Relaxed structures from a DFT study of Hf(OEt)4 adsorbed on Ru(0001), with a quarter layer of O in hcp hollows (2×2)

They can include metastable forms and reference structures, such as a clean host or a free molecule. Learned potentials proposed many of the starting structures, and made any amorphous part.

A slab (C8H20HfO11Ru112), relaxed in r2SCAN+rVV10 with the first 56 atoms held:
152
Lattice="14.2712 0 0 -7.1356 12.3592 0 0 0 31" pbc="T T F"
Ru 4.077 0.589 5
Ru 11.213 0.589 5
Ru -0.51 1.471 5
Ru 6.626 1.471 5
Ru 2.039 2.354 5
Ru 9.174 2.354 5
Ru 4.587 3.237 5
Ru 11.723 3.237 5
Ru 0 4.12 5
Ru 7.136 4.12 5
Ru 2.548 5.003 5
Ru 9.684 5.003 5
Ru -2.039 5.885 5
Ru 5.097 5.885 5
Ru 0.51 6.768 5
Ru 7.645 6.768 5
Ru -4.077 7.651 5
Ru 3.058 7.651 5
Ru -1.529 8.534 5
Ru 5.607 8.534 5
Ru 1.019 9.416 5
Ru 8.155 9.416 5
Ru -3.568 10.299 5
Ru 3.568 10.299 5
Ru -1.019 11.182 5
Ru 6.116 11.182 5
Ru -5.606 12.065 5
Ru 1.529 12.065 5
Ru 5.606 0.294 7.126
Ru 12.742 0.294 7.126
Ru 1.019 1.177 7.126
Ru 8.155 1.177 7.126
Ru 3.568 2.06 7.126
Ru 10.703 2.06 7.126
Ru -1.019 2.943 7.126
Ru 6.116 2.943 7.126
Ru 1.529 3.825 7.126
Ru 8.665 3.825 7.126
Ru 4.077 4.708 7.126
Ru 11.213 4.708 7.126
Ru -0.51 5.591 7.126
Ru 6.626 5.591 7.126
Ru 2.039 6.474 7.126
Ru 9.174 6.474 7.126
Ru -2.549 7.357 7.126
Ru 4.587 7.357 7.126
Ru 0 8.239 7.126
Ru 7.136 8.239 7.126
Ru -4.587 9.122 7.126
Ru 2.548 9.122 7.126
Ru -2.039 10.005 7.126
Ru 5.097 10.005 7.126
Ru 0.51 10.888 7.126
Ru 7.645 10.888 7.126
Ru -4.077 11.771 7.126
Ru 3.058 11.771 7.126
Ru 4.081 0.583 9.217
Ru 2.057 2.344 9.243
Ru 9.173 2.35 9.219
Ru -0.024 4.122 9.187
Ru 2.57 5 9.242
Ru 5.103 5.885 9.217
Ru -4.079 7.649 9.217
Ru 1.019 9.412 9.222
Ru 6.117 11.181 9.222
Ru 11.233 0.608 9.284
Ru 6.638 1.441 9.28
Ru -0.53 1.468 9.284
Ru 4.564 3.24 9.28
Ru 11.727 3.207 9.276
Ru 7.157 4.138 9.284
Ru 9.658 5.005 9.28
Ru -2.027 5.907 9.275
Ru 7.657 6.738 9.281
Ru 0.49 6.776 9.28
Ru 3.063 7.66 9.289
Ru -1.52 8.503 9.283
Ru 5.579 8.539 9.28
Ru 8.172 9.438 9.282
Ru -3.597 10.302 9.28
Ru 3.577 10.268 9.279
Ru -0.998 11.201 9.278
Ru -5.607 12.048 9.293
Ru 1.502 12.07 9.279
Ru 1.58 3.816 11.208
Ru 3.539 2.144 11.349
Ru 6.116 2.939 11.298
Ru 4.021 4.639 11.347
Ru 11.218 4.705 11.277
Ru 2.022 6.421 11.349
Ru 7.135 8.239 11.277
Ru -2.039 10.002 11.276
Ru 3.06 11.766 11.277
Ru 5.707 0.266 11.366
Ru 12.709 0.376 11.376
Ru 8.104 1.105 11.371
Ru 1.029 1.23 11.355
Ru 10.799 2.045 11.379
Ru -1.082 2.881 11.367
Ru 8.644 3.909 11.373
Ru 6.728 5.576 11.371
Ru -0.548 5.671 11.361
Ru 9.119 6.406 11.375
Ru -2.457 7.335 11.377
Ru 4.566 7.44 11.365
Ru -0.063 8.173 11.373
Ru 2.638 9.109 11.373
Ru -4.616 9.209 11.373
Ru 5.034 9.929 11.37
Ru 7.732 10.863 11.376
Ru 0.48 10.972 11.372
Ru -4.131 11.695 11.364
O 4.084 0.593 12.481
O 9.179 2.35 12.507
O 5.097 5.871 12.491
O -4.073 7.651 12.505
O 1.016 9.413 12.503
O 6.108 11.175 12.501
O 0.053 4.113 12.573
O 1.348 1.777 13.445
H 5.779 3.322 13.381
O 2.04 5.882 13.437
H 3.111 7.587 13.891
Hf 1.71 3.826 13.997
H -5.262 12.208 13.959
H 5.37 1.831 14.289
C 5.721 2.857 14.392
H -1.312 5.718 14.362
C 2.538 6.814 14.417
H 13.697 0.194 14.468
C 1.504 0.756 14.45
H 0.704 7.929 14.556
H -1.356 3.227 14.739
H 6.732 2.864 14.803
O 3.449 3.619 14.796
H 2.285 1.086 15.147
H 3.241 6.279 15.067
C 0.206 0.484 15.174
C 4.775 3.692 15.237
H 5.1 4.739 15.23
C 1.414 7.427 15.217
H -2.705 5.189 15.316
C -1.616 5.28 15.318
O 0.436 3.975 15.441
C -0.982 3.918 15.508
H -0.121 1.362 15.73
H 0.888 6.664 15.79
H 1.817 8.169 15.911
H -6.79 12.021 15.881
H -1.33 5.967 16.116
H 4.82 3.335 16.274
H -1.257 3.503 16.484

A slab (C8H20HfO11Ru112), relaxed in r2SCAN+rVV10 with the first 56 atoms held:
152
Lattice="14.2712 0 0 -7.1356 12.3592 0 0 0 31" pbc="T T F"
Ru 4.077 0.589 5
Ru 11.213 0.589 5
Ru -0.51 1.471 5
Ru 6.626 1.471 5
Ru 2.039 2.354 5
Ru 9.174 2.354 5
Ru 4.587 3.237 5
Ru 11.723 3.237 5
Ru 0 4.12 5
Ru 7.136 4.12 5
Ru 2.548 5.003 5
Ru 9.684 5.003 5
Ru -2.039 5.885 5
Ru 5.097 5.885 5
Ru 0.51 6.768 5
Ru 7.645 6.768 5
Ru -4.077 7.651 5
Ru 3.058 7.651 5
Ru -1.529 8.534 5
Ru 5.607 8.534 5
Ru 1.019 9.416 5
Ru 8.155 9.416 5
Ru -3.568 10.299 5
Ru 3.568 10.299 5
Ru -1.019 11.182 5
Ru 6.116 11.182 5
Ru -5.606 12.065 5
Ru 1.529 12.065 5
Ru 5.606 0.294 7.126
Ru 12.742 0.294 7.126
Ru 1.019 1.177 7.126
Ru 8.155 1.177 7.126
Ru 3.568 2.06 7.126
Ru 10.703 2.06 7.126
Ru -1.019 2.943 7.126
Ru 6.116 2.943 7.126
Ru 1.529 3.825 7.126
Ru 8.665 3.825 7.126
Ru 4.077 4.708 7.126
Ru 11.213 4.708 7.126
Ru -0.51 5.591 7.126
Ru 6.626 5.591 7.126
Ru 2.039 6.474 7.126
Ru 9.174 6.474 7.126
Ru -2.549 7.357 7.126
Ru 4.587 7.357 7.126
Ru 0 8.239 7.126
Ru 7.136 8.239 7.126
Ru -4.587 9.122 7.126
Ru 2.548 9.122 7.126
Ru -2.039 10.005 7.126
Ru 5.097 10.005 7.126
Ru 0.51 10.888 7.126
Ru 7.645 10.888 7.126
Ru -4.077 11.771 7.126
Ru 3.058 11.771 7.126
Ru 4.076 0.585 9.222
Ru 9.175 2.353 9.222
Ru 0.004 4.114 9.218
Ru -2.022 5.875 9.238
Ru 5.096 5.881 9.219
Ru -4.104 7.654 9.184
Ru -1.507 8.531 9.238
Ru 1.026 9.416 9.217
Ru 6.114 11.18 9.218
Ru 11.23 0.609 9.282
Ru 6.635 1.44 9.28
Ru -0.539 1.474 9.282
Ru 2.059 2.374 9.278
Ru 4.56 3.242 9.28
Ru 11.722 3.219 9.292
Ru 7.155 4.139 9.285
Ru 2.56 4.974 9.282
Ru 9.664 5.001 9.283
Ru 7.65 6.739 9.278
Ru 0.49 6.771 9.277
Ru 3.078 7.669 9.285
Ru 5.581 8.537 9.281
Ru 8.168 9.438 9.278
Ru -3.588 10.306 9.282
Ru 3.579 10.27 9.281
Ru -1.015 11.192 9.29
Ru -5.598 12.034 9.285
Ru 1.501 12.07 9.281
Ru -2.501 7.348 11.202
Ru 1.019 1.174 11.277
Ru 6.117 2.939 11.278
Ru -0.535 5.676 11.342
Ru 2.033 6.471 11.295
Ru -0.051 8.167 11.343
Ru 7.14 8.236 11.278
Ru -2.052 9.951 11.347
Ru 3.057 11.769 11.278
Ru 5.695 0.282 11.373
Ru 12.713 0.381 11.373
Ru 8.092 1.101 11.37
Ru 10.791 2.035 11.376
Ru 3.537 2.146 11.372
Ru -1.073 2.869 11.365
Ru 1.629 3.802 11.371
Ru 8.632 3.908 11.375
Ru 4.025 4.639 11.373
Ru 11.222 4.763 11.352
Ru 6.724 5.577 11.379
Ru 9.116 6.416 11.371
Ru 4.562 7.439 11.376
Ru 2.649 9.103 11.374
Ru -4.622 9.196 11.368
Ru 5.041 9.937 11.375
Ru 7.737 10.864 11.379
Ru 0.487 10.971 11.364
Ru -4.141 11.704 11.375
O 4.067 0.587 12.501
O 9.167 2.347 12.499
O 0.004 4.125 12.483
O 5.106 5.88 12.507
O 1.018 9.409 12.488
O 6.12 11.182 12.505
O -4.012 7.638 12.589
O -2.752 5.322 13.418
O -2.012 9.446 13.439
H 1.258 6.466 13.558
Hf -2.274 7.368 13.949
H -1.337 11.338 13.886
H 11.975 3.391 13.989
H 9.528 3.816 14.427
C 11.62 4.322 14.448
C -1.916 10.541 14.368
O -0.479 6.961 14.539
H -4.985 9.496 14.493
H -2.924 10.932 14.547
C 0.858 6.568 14.602
H 1.702 8.529 14.85
H 0.922 5.563 15.037
H 8.879 7.097 15.044
C 10.295 4.111 15.144
H -1.878 4.645 15.158
H 2.75 7.206 15.384
C 1.717 7.561 15.352
O -3.426 7.521 15.487
C -5.186 9.185 15.523
H -0.231 9.764 15.458
H 9.979 5.021 15.654
C 9.464 7.732 15.723
H 8.02 9.332 15.715
C -1.239 10.13 15.656
H 10.39 3.315 15.886
H -1.802 9.355 16.179
H -4.62 9.83 16.198
H -1.169 10.997 16.316
H 1.357 7.684 16.375
H 9.242 7.415 16.748

A slab (C8H20HfO11Ru112), relaxed in r2SCAN+rVV10 with the first 56 atoms held:
152
Lattice="14.2712 0 0 -7.1356 12.3592 0 0 0 31" pbc="T T F"
Ru 4.077 0.589 5
Ru 11.213 0.589 5
Ru -0.51 1.471 5
Ru 6.626 1.471 5
Ru 2.039 2.354 5
Ru 9.174 2.354 5
Ru 4.587 3.237 5
Ru 11.723 3.237 5
Ru 0 4.12 5
Ru 7.136 4.12 5
Ru 2.548 5.003 5
Ru 9.684 5.003 5
Ru -2.039 5.885 5
Ru 5.097 5.885 5
Ru 0.51 6.768 5
Ru 7.645 6.768 5
Ru -4.077 7.651 5
Ru 3.058 7.651 5
Ru -1.529 8.534 5
Ru 5.607 8.534 5
Ru 1.019 9.416 5
Ru 8.155 9.416 5
Ru -3.568 10.299 5
Ru 3.568 10.299 5
Ru -1.019 11.182 5
Ru 6.116 11.182 5
Ru -5.606 12.065 5
Ru 1.529 12.065 5
Ru 5.606 0.294 7.126
Ru 12.742 0.294 7.126
Ru 1.019 1.177 7.126
Ru 8.155 1.177 7.126
Ru 3.568 2.06 7.126
Ru 10.703 2.06 7.126
Ru -1.019 2.943 7.126
Ru 6.116 2.943 7.126
Ru 1.529 3.825 7.126
Ru 8.665 3.825 7.126
Ru 4.077 4.708 7.126
Ru 11.213 4.708 7.126
Ru -0.51 5.591 7.126
Ru 6.626 5.591 7.126
Ru 2.039 6.474 7.126
Ru 9.174 6.474 7.126
Ru -2.549 7.357 7.126
Ru 4.587 7.357 7.126
Ru 0 8.239 7.126
Ru 7.136 8.239 7.126
Ru -4.587 9.122 7.126
Ru 2.548 9.122 7.126
Ru -2.039 10.005 7.126
Ru 5.097 10.005 7.126
Ru 0.51 10.888 7.126
Ru 7.645 10.888 7.126
Ru -4.077 11.771 7.126
Ru 3.058 11.771 7.126
Ru 4.077 0.588 9.217
Ru 9.169 2.349 9.223
Ru -0.002 4.118 9.22
Ru 5.1 5.881 9.22
Ru -4.073 7.644 9.221
Ru 3.09 7.643 9.214
Ru 1.006 9.425 9.228
Ru 6.115 11.173 9.223
Ru 11.214 0.589 9.29
Ru 6.636 1.447 9.273
Ru -0.537 1.472 9.28
Ru 2.049 2.377 9.281
Ru 4.555 3.247 9.282
Ru 11.731 3.205 9.279
Ru 7.158 4.141 9.275
Ru 2.551 4.982 9.293
Ru 9.655 5.007 9.278
Ru -2.024 5.907 9.286
Ru 7.655 6.739 9.276
Ru 0.481 6.757 9.252
Ru -1.533 8.505 9.26
Ru 5.584 8.544 9.274
Ru 8.174 9.438 9.282
Ru -3.588 10.3 9.287
Ru 3.588 10.301 9.253
Ru -1.015 11.205 9.252
Ru -5.593 12.038 9.283
Ru 1.519 12.07 9.279
Ru 2.56 9.043 11.245
Ru 5.675 0.308 11.339
Ru 1.017 1.177 11.279
Ru 6.113 2.951 11.274
Ru 11.21 4.705 11.277
Ru 2.026 6.541 11.286
Ru 4.593 7.415 11.345
Ru 0.027 8.184 11.326
Ru 7.135 8.238 11.277
Ru -2.012 10.001 11.281
Ru 0.454 10.913 11.34
Ru 12.718 0.37 11.364
Ru 8.081 1.126 11.357
Ru 10.79 2.041 11.367
Ru 3.532 2.152 11.372
Ru -1.085 2.862 11.369
Ru 1.612 3.806 11.383
Ru 8.634 3.91 11.374
Ru 4.016 4.641 11.379
Ru -0.552 5.64 11.373
Ru 6.726 5.572 11.373
Ru 9.125 6.406 11.372
Ru -2.44 7.332 11.372
Ru -4.615 9.201 11.376
Ru 5.033 9.912 11.358
Ru 7.74 10.865 11.376
Ru -4.137 11.7 11.375
Ru 3.031 11.731 11.356
O 4.075 0.593 12.502
O 9.166 2.343 12.501
O -0.012 4.097 12.51
O 5.108 5.875 12.506
O -4.058 7.647 12.501
O 6.102 11.163 12.49
O 1.584 8.119 12.837
H -1.765 10.353 13.235
O 0.313 10.656 13.409
O 2.938 11.616 13.466
H 11.159 0.971 13.829
H 5.791 8.474 14.004
Hf 2.189 9.733 14.024
C -0.934 10.39 14.011
C 10.797 0.094 14.379
H 5.819 0.088 14.502
H -0.929 9.396 14.469
O 3.919 9.076 14.553
H 4.54 11.901 14.733
H 4.565 6.51 14.939
C 5.174 8.572 14.915
C -1.307 11.473 14.993
H 9.04 1.078 15.122
H -2.297 11.284 15.412
C 9.894 0.523 15.513
H 1.872 6.864 15.606
C 5.057 7.226 15.599
H 5.679 9.3 15.562
O 1.323 9.502 15.745
H 6.048 6.839 15.842
H -0.572 11.483 15.8
H 0.156 7.102 15.965
H 2.388 12.02 16.077
H 10.443 1.165 16.205
C 1.164 7.177 16.378
H 4.48 7.312 16.522
C 1.454 8.598 16.822
H 1.246 6.483 17.218
H 2.47 8.668 17.234
H 0.757 8.902 17.611

A slab (C8H20HfO11Ru112), relaxed in r2SCAN+rVV10 with the first 56 atoms held:
152
Lattice="14.2712 0 0 -7.1356 12.3592 0 0 0 31" pbc="T T F"
Ru 4.077 0.589 5
Ru 11.213 0.589 5
Ru -0.51 1.471 5
Ru 6.626 1.471 5
Ru 2.039 2.354 5
Ru 9.174 2.354 5
Ru 4.587 3.237 5
Ru 11.723 3.237 5
Ru 0 4.12 5
Ru 7.136 4.12 5
Ru 2.548 5.003 5
Ru 9.684 5.003 5
Ru -2.039 5.885 5
Ru 5.097 5.885 5
Ru 0.51 6.768 5
Ru 7.645 6.768 5
Ru -4.077 7.651 5
Ru 3.058 7.651 5
Ru -1.529 8.534 5
Ru 5.607 8.534 5
Ru 1.019 9.416 5
Ru 8.155 9.416 5
Ru -3.568 10.299 5
Ru 3.568 10.299 5
Ru -1.019 11.182 5
Ru 6.116 11.182 5
Ru -5.606 12.065 5
Ru 1.529 12.065 5
Ru 5.606 0.294 7.126
Ru 12.742 0.294 7.126
Ru 1.019 1.177 7.126
Ru 8.155 1.177 7.126
Ru 3.568 2.06 7.126
Ru 10.703 2.06 7.126
Ru -1.019 2.943 7.126
Ru 6.116 2.943 7.126
Ru 1.529 3.825 7.126
Ru 8.665 3.825 7.126
Ru 4.077 4.708 7.126
Ru 11.213 4.708 7.126
Ru -0.51 5.591 7.126
Ru 6.626 5.591 7.126
Ru 2.039 6.474 7.126
Ru 9.174 6.474 7.126
Ru -2.549 7.357 7.126
Ru 4.587 7.357 7.126
Ru 0 8.239 7.126
Ru 7.136 8.239 7.126
Ru -4.587 9.122 7.126
Ru 2.548 9.122 7.126
Ru -2.039 10.005 7.126
Ru 5.097 10.005 7.126
Ru 0.51 10.888 7.126
Ru 7.645 10.888 7.126
Ru -4.077 11.771 7.126
Ru 3.058 11.771 7.126
Ru 4.078 0.586 9.222
Ru 9.174 2.352 9.219
Ru 0 4.112 9.219
Ru 5.097 5.882 9.222
Ru 0.5 6.747 9.24
Ru -4.084 7.647 9.218
Ru -1.547 8.518 9.238
Ru 1.037 9.435 9.182
Ru 6.117 11.179 9.218
Ru 11.228 0.606 9.279
Ru 6.635 1.44 9.284
Ru -0.539 1.472 9.28
Ru 2.056 2.373 9.281
Ru 4.557 3.243 9.28
Ru 11.728 3.205 9.283
Ru 7.153 4.138 9.279
Ru 2.556 4.99 9.293
Ru 9.656 5.004 9.284
Ru -2.028 5.897 9.274
Ru 7.653 6.736 9.278
Ru 3.071 7.66 9.286
Ru 5.577 8.539 9.286
Ru 8.171 9.437 9.282
Ru -3.581 10.304 9.292
Ru 3.58 10.271 9.279
Ru -1.011 11.196 9.283
Ru -5.596 12.037 9.283
Ru 1.502 12.073 9.278
Ru -0.029 8.204 11.202
Ru 1.018 1.175 11.278
Ru 6.113 2.94 11.277
Ru 11.216 4.707 11.294
Ru -0.547 5.67 11.338
Ru -2.463 7.33 11.341
Ru 7.134 8.235 11.278
Ru -1.997 9.967 11.348
Ru 3.053 11.764 11.278
Ru 5.7 0.281 11.377
Ru 12.713 0.373 11.373
Ru 8.099 1.104 11.376
Ru 10.791 2.035 11.375
Ru 3.537 2.151 11.37
Ru -1.085 2.863 11.367
Ru 1.619 3.8 11.371
Ru 8.633 3.904 11.375
Ru 4.028 4.64 11.372
Ru 6.723 5.571 11.374
Ru 9.111 6.402 11.372
Ru 2 6.508 11.36
Ru 4.561 7.443 11.375
Ru 2.636 9.113 11.372
Ru -4.623 9.205 11.367
Ru 5.036 9.938 11.377
Ru 7.741 10.867 11.374
Ru 0.487 10.968 11.367
Ru -4.137 11.71 11.373
O 4.084 0.597 12.5
O 9.17 2.346 12.508
O -0.018 4.12 12.477
O 5.105 5.888 12.504
O -4.072 7.647 12.489
O 6.119 11.175 12.504
O 0.975 9.374 12.578
O 1.517 6.819 13.44
O -1.692 9.52 13.434
H -2.471 5.167 13.521
Hf -0.203 8.035 13.933
H -3.295 10.722 13.909
H 2.2 4.21 14.081
H 3.419 6.379 14.118
C -2.384 10.348 14.387
C 2.388 6.327 14.478
O -1.369 6.6 14.5
H 0.853 11.355 14.483
C -2.196 5.482 14.567
H -1.752 11.216 14.613
H 10.22 6.53 14.846
C 2.033 4.919 14.898
H -1.636 4.636 14.983
H 2.49 9.56 15.062
H 0.985 4.853 15.197
C 10.801 5.748 15.336
H 2.294 7.008 15.331
H 10.195 4.84 15.372
H -3.381 8.728 15.389
O 0.599 8.858 15.48
C 1.182 11.208 15.516
C -2.745 9.577 15.637
H 2.661 4.616 15.739
C 1.645 9.781 15.728
H 1.997 11.908 15.713
H -1.856 9.216 16.159
H 0.351 11.447 16.183
H -3.29 10.232 16.32
H -3.243 6.06 16.357
H 1.989 9.639 16.759

The free adsorbate (C8H20HfO4), relaxed in r2SCAN+rVV10:
33
C8H20HfO4
Hf 0.453 0.027 -0.004
C -3.017 1.308 1.461
C -2.215 0.112 1.936
O -1.063 -0.067 1.165
H -3.912 1.44 2.071
H -2.417 2.218 1.525
H -3.323 1.173 0.422
H -1.927 0.244 2.986
H -2.826 -0.798 1.879
C 3.726 -1.713 1.193
C 3.266 -0.344 1.656
O 2.064 0.025 1.045
H 3.873 -1.72 0.112
H 2.979 -2.469 1.441
H 4.668 -1.987 1.673
H 4.03 0.409 1.423
H 3.13 -0.339 2.744
C -1.294 -3.172 -1.318
C 0.041 -2.667 -1.829
O 0.436 -1.504 -1.161
H -1.235 -3.39 -0.25
H -2.069 -2.418 -1.47
H -1.59 -4.083 -1.842
H -0.02 -2.459 -2.904
H 0.813 -3.435 -1.692
C -0.905 3.652 -1.303
C 0.254 2.808 -1.795
O 0.363 1.623 -1.064
H -1.843 3.101 -1.394
H -0.764 3.917 -0.254
H -0.986 4.572 -1.885
H 0.118 2.563 -2.856
H 1.192 3.371 -1.71

A slab (C8H20HfO11Ru112), relaxed in rev-vdW-DF2 with the first 56 atoms held:
152
Lattice="14.3468 0 0 -7.1734 12.4247 0 0 0 31.1643" pbc="T T F"
Ru 4.099 0.592 5.027
Ru 11.272 0.592 5.027
Ru -0.513 1.479 5.027
Ru 6.661 1.479 5.027
Ru 2.05 2.366 5.027
Ru 9.223 2.366 5.027
Ru 4.611 3.254 5.027
Ru 11.785 3.254 5.027
Ru 0 4.142 5.027
Ru 7.174 4.142 5.027
Ru 2.562 5.029 5.027
Ru 9.735 5.029 5.027
Ru -2.05 5.916 5.027
Ru 5.124 5.916 5.027
Ru 0.513 6.804 5.027
Ru 7.686 6.804 5.027
Ru -4.099 7.692 5.027
Ru 3.074 7.692 5.027
Ru -1.537 8.579 5.027
Ru 5.637 8.579 5.027
Ru 1.024 9.466 5.027
Ru 8.198 9.466 5.027
Ru -3.587 10.354 5.027
Ru 3.587 10.354 5.027
Ru -1.024 11.241 5.027
Ru 6.148 11.241 5.027
Ru -5.636 12.129 5.027
Ru 1.537 12.129 5.027
Ru 5.636 0.296 7.164
Ru 12.809 0.296 7.164
Ru 1.024 1.183 7.164
Ru 8.198 1.183 7.164
Ru 3.587 2.071 7.164
Ru 10.76 2.071 7.164
Ru -1.024 2.959 7.164
Ru 6.148 2.959 7.164
Ru 1.537 3.845 7.164
Ru 8.711 3.845 7.164
Ru 4.099 4.733 7.164
Ru 11.272 4.733 7.164
Ru -0.513 5.621 7.164
Ru 6.661 5.621 7.164
Ru 2.05 6.508 7.164
Ru 9.223 6.508 7.164
Ru -2.562 7.396 7.164
Ru 4.611 7.396 7.164
Ru 0 8.283 7.164
Ru 7.174 8.283 7.164
Ru -4.611 9.17 7.164
Ru 2.561 9.17 7.164
Ru -2.05 10.058 7.164
Ru 5.124 10.058 7.164
Ru 0.513 10.946 7.164
Ru 7.686 10.946 7.164
Ru -4.099 11.833 7.164
Ru 3.074 11.833 7.164
Ru -0.024 4.144 9.237
Ru 4.103 0.586 9.267
Ru 11.291 0.61 9.33
Ru -0.53 1.476 9.332
Ru 6.672 1.451 9.325
Ru 2.067 2.355 9.294
Ru 9.221 2.363 9.27
Ru 11.788 3.226 9.321
Ru 4.589 3.257 9.327
Ru 7.193 4.16 9.33
Ru 2.583 5.029 9.292
Ru 9.71 5.032 9.326
Ru -2.039 5.938 9.32
Ru 5.129 5.917 9.268
Ru 0.495 6.811 9.327
Ru 7.696 6.777 9.327
Ru -4.102 7.69 9.268
Ru 3.078 7.699 9.339
Ru -1.529 8.55 9.329
Ru 5.609 8.583 9.327
Ru 1.025 9.462 9.272
Ru 8.214 9.487 9.328
Ru 3.595 10.324 9.326
Ru -3.615 10.357 9.327
Ru 6.15 11.241 9.273
Ru -1.005 11.259 9.324
Ru -5.638 12.115 9.341
Ru 1.512 12.133 9.325
Ru 1.582 3.837 11.27
Ru 11.276 4.731 11.336
Ru 7.172 8.282 11.339
Ru -2.049 10.056 11.337
Ru 3.076 11.829 11.338
Ru 5.734 0.27 11.425
Ru 12.775 0.376 11.434
Ru 8.149 1.114 11.429
Ru 1.035 1.237 11.426
Ru 10.852 2.056 11.436
Ru 3.562 2.157 11.409
Ru -1.086 2.902 11.422
Ru 6.151 2.955 11.353
Ru 8.687 3.928 11.432
Ru 4.048 4.663 11.408
Ru 6.759 5.605 11.431
Ru -0.553 5.697 11.417
Ru 9.168 6.443 11.433
Ru 2.031 6.454 11.419
Ru -2.474 7.375 11.434
Ru 4.592 7.478 11.425
Ru -0.063 8.22 11.43
Ru 2.649 9.159 11.432
Ru -4.64 9.256 11.432
Ru 5.062 9.985 11.428
Ru 7.77 10.921 11.435
Ru 0.484 11.029 11.431
Ru -4.149 11.76 11.423
O 4.109 0.598 12.549
O 9.227 2.364 12.573
O 0.042 4.137 12.64
O 5.124 5.904 12.56
O -4.095 7.693 12.571
O 1.02 9.463 12.568
O 6.141 11.237 12.567
O 1.35 1.781 13.524
H 5.718 3.097 13.537
O 2.031 5.922 13.515
H 3.087 7.65 13.972
H -5.237 12.276 14.02
Hf 1.699 3.848 14.079
C 1.548 0.751 14.526
H -1.43 5.7 14.493
C 2.517 6.866 14.501
H 13.826 0.111 14.58
C 5.69 2.821 14.621
H 0.667 7.98 14.644
H 5.341 1.781 14.685
H -1.393 3.2 14.866
O 3.425 3.662 14.922
H 6.717 2.894 15.006
H 2.338 1.101 15.217
H 5.101 4.819 15.189
H 3.229 6.334 15.158
C 0.267 0.436 15.274
C 4.761 3.779 15.349
C 1.383 7.471 15.304
O 0.412 3.985 15.524
H -2.772 5.138 15.522
C -1.678 5.254 15.47
C -1.007 3.9 15.632
H -0.086 1.308 15.84
H 0.856 6.698 15.879
H 1.788 8.214 16.008
H -6.72 12.041 15.986
H -1.366 5.952 16.26
H 4.803 3.575 16.435
H -1.246 3.472 16.621
